Relaxed surfaces of Cu2CoSnS4 (I-42m)

Miller indices refer to the conventional cell with roughly a = 5.4 Å, c = 10.8 Å. A slab's termination, or an adsorbate's site, needn't be the most stable one. Unless it was free, the lattice is the bulk crystal's, which may come from another functional.

A (001) slab (4 Co, 8 Cu, 16 S and 4 Sn atoms), relaxed in r2SCAN:
32
Lattice="5.3818 0 0 0 10.7637 0 0 0 24.9924" pbc="T T F"
Cu 5.38 2.691 8.2
Cu 5.38 8.073 8.2
S 3.836 1.26 8.372
S 1.544 4.119 8.375
S 3.836 6.642 8.372
S 1.544 9.501 8.375
Sn 0 0.001 9.801
Co 2.694 2.689 9.793
Sn 0 5.382 9.801
Co 2.694 8.071 9.793
S 1.404 1.428 11.229
S 3.979 3.954 11.228
S 1.404 6.81 11.229
S 3.979 9.336 11.228
Cu 2.692 -0.001 12.466
Cu 0.002 2.692 12.526
Cu 2.692 5.381 12.466
Cu 0.002 8.074 12.526
S 4.095 1.263 13.763
S 1.288 4.119 13.764
S 4.095 6.645 13.763
S 1.288 9.501 13.764
Co 0.003 0.002 15.199
Sn 2.691 2.69 15.192
Co 0.003 5.384 15.199
Sn 2.691 8.072 15.192
S 1.145 1.431 16.62
S 4.235 3.954 16.618
S 1.145 6.813 16.62
S 4.235 9.336 16.618
Cu 2.689 0 16.793
Cu 2.689 5.382 16.793

A (001) slab (4 Co, 8 Cu, 16 S and 4 Sn atoms), relaxed in r2SCAN with the first 16 atoms held:
32
Lattice="5.3818 0 0 0 10.7637 0 0 0 23.7234" pbc="T T F"
Co 0 0 9.818
Sn 2.691 2.691 9.818
Co 0 5.382 9.818
Sn 2.691 8.073 9.818
S 1.275 1.275 11.227
S 4.107 4.107 11.227
S 1.275 6.657 11.227
S 4.107 9.488 11.227
Cu 2.691 0 12.496
Cu 0 2.691 12.496
Cu 2.691 5.382 12.496
Cu 0 8.073 12.496
S 3.966 1.416 13.765
S 1.416 3.966 13.765
S 3.966 6.798 13.765
S 1.416 9.348 13.765
Cu 1.66 0.878 8.084
Cu 5.272 2.582 8.075
Cu 1.66 6.26 8.084
Cu 5.272 7.964 8.075
S 3.883 1.029 8.265
S 1.33 4.091 8.255
S 3.883 6.41 8.265
S 1.33 9.472 8.255
Co 2.69 2.689 15.176
Co 2.69 8.071 15.176
Sn 5.38 5.38 15.257
Sn 5.38 10.762 15.257
S 1.445 1.445 16.502
S 3.93 3.935 16.502
S 1.445 6.827 16.502
S 3.93 9.316 16.502

A (112) slab (8 Co, 16 Cu, 32 S and 8 Sn atoms), relaxed in r2SCAN with the first 32 atoms held:
64
Lattice="10.0548 0 0 1.4677 9.9471 0 0 0 24.4029" pbc="T T F"
Sn 10.027 0.032 10.242
Cu 6.44 1.275 10.242
Co 2.853 2.519 10.242
Cu 9.321 3.762 10.242
Sn 5.734 5.005 10.242
Cu 2.147 6.249 10.242
Co 8.614 7.492 10.242
Cu 5.027 8.735 10.242
S 1.42 4.179 10.896
S 7.181 9.152 10.896
S 2.239 0.471 11.058
S 8.519 1.779 11.058
S 4.969 2.827 11.058
S 8 5.444 11.058
S 4.225 6.753 11.058
S 10.73 7.801 11.058
Cu 2.119 0.457 13.344
Co 8.587 1.7 13.344
Cu 5 2.944 13.344
Sn 1.413 4.187 13.344
Cu 7.881 5.43 13.344
Co 4.294 6.674 13.344
Cu 10.761 7.917 13.344
Sn 7.174 9.16 13.344
S 7.154 3.36 13.998
S 2.86 8.334 13.998
S 4.198 0.961 14.161
S 0.648 2.009 14.161
S 3.679 4.626 14.161
S 9.959 5.934 14.161
S 6.409 6.983 14.161
S 9.44 9.599 14.161
Sn 4.317 0.876 6.559
Sn 10.079 5.849 6.559
Co 7.2 3.363 7.624
Co 2.906 8.336 7.624
S 10.028 0.073 7.762
Cu 0.744 2.167 7.753
Cu 3.546 4.593 7.752
S 5.734 5.047 7.762
Cu 6.505 7.14 7.753
Cu 9.307 9.567 7.752
S 6.456 1.309 7.932
S 9.337 3.791 7.922
S 2.162 6.283 7.932
S 5.044 8.765 7.922
S 2.898 2.51 7.96
S 8.66 7.484 7.96
Co 4.212 0.94 16.433
Co 9.973 5.913 16.433
Cu 0.717 2.124 16.503
Sn 7.123 3.384 16.5
Cu 3.549 4.553 16.506
Cu 6.478 7.098 16.503
Sn 2.83 8.358 16.5
Cu 9.31 9.527 16.506
S 2.847 2.507 17.061
S 8.608 7.48 17.061
S 6.327 1.187 17.199
S 9.394 3.849 17.225
S 2.034 6.16 17.199
S 5.101 8.822 17.225
S 9.921 0.139 17.256
S 5.628 5.112 17.256

A (110) slab (6 Co, 12 Cu, 24 S and 6 Sn atoms), relaxed in r2SCAN with the first 16 atoms held:
48
Lattice="6.5704 0 0 2.246 12.409 0 0 0 23.8932" pbc="T T F"
S 1.055 3.918 10.946
S 5.464 10.123 10.946
Cu 3.285 0 11.045
Cu 5.489 3.102 11.045
Cu 1.123 6.204 11.045
Cu 3.327 9.307 11.045
S 5.422 0.816 11.144
S 3.26 7.021 11.144
Co 0 0 12.948
S 2.193 0.654 12.948
Sn 2.204 3.102 12.948
S 4.512 3.918 12.948
Co 4.408 6.204 12.948
S 6.601 6.858 12.948
Sn 6.612 9.307 12.948
S 2.35 10.123 12.948
S 5.424 0.743 7.11
S 3.262 6.947 7.11
S 1.023 3.861 7.324
S 5.432 10.066 7.324
Cu 5.735 2.83 7.749
Cu 3.573 9.035 7.749
Cu 1.399 5.928 7.75
Cu 5.807 12.132 7.75
Sn 6.543 0.009 9.104
Co 2.122 3.133 9.083
Sn 4.38 6.214 9.104
Co 6.53 9.338 9.083
S 2.278 0.856 9.166
S 4.326 3.754 9.169
S 6.686 7.061 9.166
S 2.164 9.958 9.169
Cu 3.38 0.021 14.828
S 5.514 0.807 14.763
Cu 1.218 6.225 14.828
S 3.352 7.011 14.763
Cu 5.436 3.093 14.915
S 1.08 3.91 14.945
Cu 3.274 9.298 14.915
S 5.489 10.115 14.945
Co 2.644 2.93 16.299
Co 7.052 9.135 16.299
S 2.384 0.804 16.71
S 6.792 7.009 16.71
S 4.544 3.875 16.847
S 2.382 10.079 16.847
Sn 6.508 0.188 17.037
Sn 4.346 6.392 17.037

A (110) slab (6 Co, 12 Cu, 24 S and 6 Sn atoms), relaxed in r2SCAN with the first 16 atoms held:
48
Lattice="6.5704 0 0 2.246 12.409 0 0 0 23.8932" pbc="T T F"
S 1.055 3.918 10.946
S 5.464 10.123 10.946
Cu 3.285 0 11.045
Cu 5.489 3.102 11.045
Cu 1.123 6.204 11.045
Cu 3.327 9.307 11.045
S 5.422 0.816 11.144
S 3.26 7.021 11.144
Co 0 0 12.948
S 2.193 0.654 12.948
Sn 2.204 3.102 12.948
S 4.512 3.918 12.948
Co 4.408 6.204 12.948
S 6.601 6.858 12.948
Sn 6.612 9.307 12.948
S 2.35 10.123 12.948
S 5.443 0.778 7.112
S 3.281 6.982 7.112
S 1.103 3.862 7.284
S 5.511 10.067 7.284
Cu 5.791 2.874 7.747
Cu 3.629 9.079 7.747
Cu 1.416 5.956 7.752
Cu 5.825 12.161 7.752
Sn 6.542 0.012 9.099
Co 2.136 3.141 9.082
Sn 4.38 6.216 9.099
Co 6.544 9.345 9.082
S 2.275 0.861 9.166
S 4.336 3.76 9.168
S 6.683 7.065 9.166
S 2.174 9.964 9.168
Cu 3.374 0.023 14.837
S 5.51 0.804 14.755
Cu 1.212 6.228 14.837
S 3.348 7.008 14.755
Cu 5.442 3.089 14.913
S 1.079 3.912 14.944
Cu 3.28 9.293 14.913
S 5.487 10.117 14.944
Co 2.623 2.92 16.308
Co 7.032 9.125 16.308
S 2.364 0.791 16.715
S 6.772 6.996 16.715
S 4.528 3.867 16.832
S 2.366 10.072 16.832
Sn 6.481 0.186 17.055
Sn 4.319 6.391 17.055

A (111) slab (12 Co, 24 Cu, 48 S and 12 Sn atoms), relaxed in r2SCAN with the first 38 atoms held:
96
Lattice="11.9883 0 0 -4.8321 14.4348 0 0 0 24.6599" pbc="T T F"
S 3.103 5.052 10.348
S 0.687 12.269 10.348
Co 8.41 2.815 10.726
Sn 7.202 6.424 10.726
Co 5.994 10.033 10.726
Sn 4.786 13.641 10.726
S 7.723 0.684 11.198
S 6.579 4.104 11.198
S 5.307 7.901 11.198
S 4.163 11.321 11.198
Cu 0.023 2.014 11.622
Cu -1.185 5.623 11.622
Cu -2.393 9.232 11.622
Cu -3.601 12.84 11.622
S 10.242 3.428 11.954
S 7.826 10.646 11.954
S 9.097 7.058 12.141
S 6.681 14.276 12.141
Sn 3.624 1.213 12.519
Co 2.416 4.822 12.519
Sn 1.208 8.431 12.519
Co 0 12.039 12.519
S 1.729 2.69 12.991
S 0.584 6.11 12.991
S -0.687 9.908 12.991
S -1.832 13.328 12.991
Cu 7.225 0.412 13.415
Cu 6.017 4.021 13.415
Cu 4.809 7.629 13.415
Cu 3.601 11.238 13.415
S 4.248 5.435 13.747
S 1.832 12.652 13.747
S 5.519 1.847 13.934
S 3.103 9.065 13.934
Sn 9.618 3.22 14.312
Co 8.41 6.828 14.312
Sn 7.202 10.437 14.312
Co 5.994 14.046 14.312
Sn 7.241 2.423 6.656
Sn 4.825 9.641 6.656
S 6.461 0.168 7.526
S 5.275 3.769 7.541
S 4.045 7.385 7.526
S 2.859 10.986 7.541
Co 5.637 5.909 7.794
Co 3.221 13.127 7.794
S 7.778 6.609 8.342
S 5.362 13.826 8.342
Sn 1.467 4.5 8.444
Sn -0.949 11.717 8.444
S 8.956 2.994 8.536
S 6.54 10.212 8.536
Cu 10.64 1.579 8.655
Cu 9.46 5.137 8.659
Cu 8.224 8.797 8.655
Cu 7.044 12.354 8.659
Co 2.327 0.784 9.364
S 0.629 2.206 9.401
S -0.576 5.839 9.401
Co -0.089 8.002 9.364
S -1.787 9.423 9.401
S -2.992 13.056 9.401
Cu 3.648 7.189 9.74
Cu 1.232 14.406 9.74
Cu 4.817 3.657 9.751
Cu 2.401 10.874 9.751
S 4.306 1.434 10.171
S 1.89 8.652 10.171
S 9.011 0.876 14.761
S 7.717 4.73 14.758
S 6.595 8.094 14.761
S 5.301 11.948 14.758
Cu 1.128 2.34 15.236
Cu -0.118 6.026 15.236
Cu -1.288 9.557 15.236
Cu -2.534 13.244 15.236
S 0.561 0.192 15.474
S -1.855 7.409 15.474
S -0.537 3.834 15.721
S -2.954 11.051 15.721
Co 4.802 1.602 16.113
Sn 3.493 5.186 16.117
Co 2.386 8.819 16.113
Sn 1.077 12.403 16.117
S 2.948 2.866 16.541
S 1.652 6.707 16.528
S 0.532 10.084 16.541
S -0.764 13.925 16.528
Cu 7.863 0.615 16.634
Cu 6.636 4.231 16.63
Cu 5.447 7.833 16.634
Cu 4.22 11.449 16.63
S 6.56 2.193 17.319
S 4.144 9.41 17.319
S 5.375 5.813 17.508
S 2.959 13.03 17.508
